Relaxed structures from a DFT study of the gas-phase reaction CoCp(CO) + B(OH)(OSiH3)2 → CoH(OB(OSiH3)2)Cp(CO); second reactant: a molecular model of boron's hydroxyl, surface modeled: silica

They can include metastable forms and fragments. Learned potentials proposed many of the starting structures.

A free molecule (1 B, 6 C, 1 Co, 12 H, 4 O and 2 Si atoms, singlet), relaxed in ωB97X-D3(BJ):
26
pbc="F F F"
Co 0.769 -0.114 1.096
C 2.596 -1.02 1.511
H 3.551 -0.641 1.148
C 1.941 -0.624 2.713
H 2.328 0.08 3.45
C 0.711 -1.371 2.819
H -0.014 -1.296 3.629
C 0.588 -2.155 1.66
H -0.275 -2.758 1.38
C 1.739 -1.924 0.831
H 1.908 -2.356 -0.154
C 0.052 1.399 1.704
O -0.358 2.37 2.121
H 1.555 0.79 0.301
O -0.426 -0.332 -0.325
B -0.871 0.61 -1.152
O -1.647 0.254 -2.257
Si -1.996 -1.325 -2.59
H -0.763 -2.121 -2.824
H -2.809 -1.327 -3.833
H -2.785 -1.957 -1.501
O -0.63 1.969 -0.985
Si -1.177 3.171 -1.974
H -2.661 3.209 -2.016
H -0.647 3.022 -3.353
H -0.677 4.447 -1.4

The reactants' complex (1 B, 6 C, 1 Co, 12 H, 4 O and 2 Si atoms, triplet), relaxed in ωB97X-D3(BJ):
26
pbc="F F F"
Co -0.441 0.251 0.843
C 0.384 -1.653 1.785
H -0.2 -2.559 1.947
C 1.121 -1.332 0.614
H 1.213 -1.958 -0.275
C 1.747 -0.066 0.81
H 2.447 0.415 0.126
C 1.387 0.396 2.115
H 1.72 1.325 2.58
C 0.556 -0.585 2.715
H 0.114 -0.525 3.71
C -2.165 0.304 1.48
O -3.174 0.259 2.013
O 0.659 -0.487 -3.117
H 1.443 -0.135 -3.552
B 0.16 0.349 -2.159
O 0.736 1.558 -1.893
Si 0.453 2.596 -0.636
H -0.561 2.076 0.346
H 1.722 2.909 0.051
H -0.132 3.834 -1.207
O -0.962 -0.045 -1.465
Si -1.854 -1.444 -1.665
H -3.05 -1.305 -0.806
H -1.063 -2.629 -1.27
H -2.259 -1.549 -3.087
